Relaxed point defects in SiC2Be2 (P42/nmc)

Each is one defect in a periodic cell, named by the atoms that it adds and removes. Nearby atoms may have rearranged, and its site needn't be the most stable one. Unless it was free, the lattice is the bulk crystal's, which may come from another functional.

Be in place of one Si atom (Be81C80Si39, charge -2), relaxed in r2SCAN:
200
Lattice="9.1402 3.0467 8.8338 3.0467 -9.1402 8.8338 9.1402 3.0467 -8.8338" pbc="T T T"
Be 9.14 3.047 -8.832
Be 9.14 3.046 -6.583
C 10.658 3.046 -5.574
Si 10.665 -1.526 -4.411
Si 4.572 1.525 -4.419
Si 7.622 1.527 -4.438
Si 10.658 1.528 -4.439
C 9.141 -1.525 -3.275
C 6.101 1.522 -3.287
C 9.142 1.524 -3.286
C 12.184 1.528 -3.285
Be 6.084 -0.001 -2.411
Be 9.142 0.001 -2.416
Be 12.187 0.004 -2.414
Be 9.14 3.046 -2.42
Be 12.192 3.052 -2.417
Be 7.621 -1.524 -2.001
Be 10.666 -1.523 -1.995
Be 4.557 1.514 -2.003
Be 7.616 1.521 -2.013
Be 10.664 1.527 -2.013
Be 13.714 1.529 -2.003
C 10.661 -3.041 -1.134
C 4.582 -0.001 -1.126
C 7.622 0.001 -1.132
C 10.665 0.007 -1.137
C 13.712 0.005 -1.138
C 10.662 3.049 -1.137
C 13.707 3.05 -1.136
Si 12.188 -3.091 0.022
Si 6.094 -3.047 0.003
Si 9.146 -3.049 0.003
Si 3.003 -0.001 -0.018
Si 6.091 0 0.001
Si 9.143 0.001 0.003
Si 12.188 -0.002 0.004
Si 9.141 3.047 0.002
Si 12.186 3.05 0.001
Si 15.236 3.052 0.001
C 9.136 -4.564 1.14
C 3.051 -1.529 1.14
C 6.099 -1.525 1.142
C 9.144 -1.52 1.14
C 12.187 -1.512 1.13
C 15.234 -1.524 1.134
C 6.1 1.523 1.141
C 9.143 1.525 1.142
C 12.186 1.529 1.137
C 15.234 1.524 1.135
C 15.228 4.568 1.139
C 12.188 -4.522 1.173
C 18.279 4.521 1.173
Be 7.618 -4.575 1.999
Be 10.677 -4.578 1.972
Be 13.698 -4.578 1.972
Be 1.51 -1.517 1.971
Be 4.569 -1.519 1.999
Be 7.622 -1.527 2.008
Be 10.673 -1.537 2.008
Be 13.704 -1.534 2.005
Be 4.57 1.522 2
Be 7.621 1.523 2.018
Be 10.666 1.523 2.019
Be 13.711 1.526 2.006
Be 16.763 1.534 2.005
Be 16.769 4.576 1.974
Be 9.144 -6.093 2.403
Be 9.146 -3.058 2.42
Be 12.188 -3.094 2.404
Be 15.229 -3.057 2.416
Be 3.042 -3.037 2.419
Be 6.094 -3.047 2.417
Be 3.044 -0.002 2.402
Be 6.098 -0.001 2.417
Be 9.145 -0.006 2.421
Be 12.188 -0.01 2.414
Be 15.234 -0.001 2.411
Be 9.14 3.046 2.424
Be 12.186 3.048 2.42
Be 15.238 3.056 2.416
Be 18.279 3.092 2.404
C 7.616 -6.09 3.276
C 10.669 -6.094 3.26
C 1.528 -3.063 3.296
C 4.57 -3.049 3.285
C 7.616 -3.045 3.285
C 10.66 -3.031 3.296
C 13.715 -3.032 3.294
C 4.57 -0.004 3.275
C 7.621 0.003 3.289
C 10.664 0.008 3.292
C 13.713 0.001 3.281
C 16.754 -0.002 3.281
C 10.663 3.048 3.29
C 13.712 3.047 3.279
C 16.753 3.032 3.294
Si 4.568 -4.572 4.423
Si 7.619 -4.572 4.415
Si 10.668 -4.576 4.395
Si 13.704 -4.574 4.395
Si 4.569 -1.522 4.415
Si 7.618 -1.523 4.423
Si 10.661 -1.522 4.423
Si 13.71 -1.523 4.42
Si 16.757 -1.524 4.419
Si 4.567 1.521 4.415
Si 7.621 1.527 4.444
Si 10.659 1.529 4.444
Si 13.711 1.523 4.418
Si 16.757 1.523 4.419
C 6.109 -7.613 5.541
C 9.143 -4.575 5.55
C 12.185 -4.571 5.548
C 15.225 -4.57 5.546
C 18.266 -1.52 5.545
C 6.076 1.519 5.542
C 12.202 1.519 5.545
C 3.05 -4.57 5.562
C 6.096 -4.57 5.553
C 6.091 -1.524 5.553
C 9.136 -1.524 5.563
C 12.186 -1.522 5.559
C 15.232 -1.521 5.556
C 9.139 1.528 5.58
C 15.236 1.52 5.557
Be 3.048 -6.097 6.434
Be 6.083 -6.099 6.418
Be 9.134 -6.099 6.417
Be 9.139 -3.051 6.42
Be 6.093 -3.047 6.42
Be 12.185 -3.048 6.418
Be 15.242 -3.046 6.423
Be 18.327 -3.047 6.434
Be 6.104 0.005 6.418
Be 9.139 0.002 6.435
Be 12.177 0.005 6.421
Be 15.233 0 6.426
Be 18.289 -0.005 6.422
Be 12.14 3.046 6.433
Be 9.141 3.047 6.587
Be 4.566 -4.571 6.839
Be 7.614 -4.576 6.831
Be 10.664 -4.574 6.821
Be 13.711 -4.568 6.82
Be 16.771 -4.561 6.831
Be 7.622 -1.523 6.84
Be 10.662 -1.524 6.839
Be 13.707 -1.523 6.832
Be 16.768 -1.53 6.834
Be 13.7 1.529 6.834
Be 4.563 -7.631 6.866
Be 19.81 -1.536 6.867
Be 7.627 1.537 6.869
Be 10.656 1.535 6.867
C 4.576 -6.089 7.698
C 7.62 -6.097 7.698
C 10.665 -6.097 7.697
C 7.615 -3.053 7.697
C 10.663 -3.054 7.697
C 13.705 -3.048 7.701
C 16.746 -3.047 7.708
C 19.755 -3.046 7.666
C 7.611 -0.004 7.699
C 10.666 -0.006 7.7
C 13.71 0 7.703
C 16.757 0 7.704
C 10.712 3.046 7.665
Si 6.091 -6.099 8.835
Si 9.141 -6.096 8.835
Si 6.093 -3.047 8.835
Si 9.14 -3.045 8.837
Si 12.185 -3.048 8.837
Si 15.236 -3.046 8.835
Si 18.324 -3.046 8.817
Si 12.182 0.002 8.837
Si 9.139 0.043 8.856
C 6.099 -7.615 9.972
C 9.142 -4.576 9.971
C 12.184 -4.572 9.975
C 15.227 -4.57 9.975
C 9.14 -1.535 9.964
C 12.183 -1.526 9.974
C 15.228 -1.522 9.975
Be 7.616 -4.574 10.84
Be 16.757 -4.568 10.834
Be 10.654 -1.51 10.842
Be 13.705 -1.52 10.842
Be 10.661 -4.569 10.853
Be 13.706 -4.569 10.852
Be 9.139 -3.038 11.249
Be 9.142 -6.096 11.254
Be 12.182 -3.042 11.255
Be 15.23 -3.047 11.251
C 7.615 -6.095 12.113
C 10.665 -6.096 12.125
C 10.663 -3.055 12.126
C 13.706 -3.05 12.123
Si 10.668 -4.576 13.277
Si 13.705 -4.575 13.277
C 12.188 -4.575 14.412
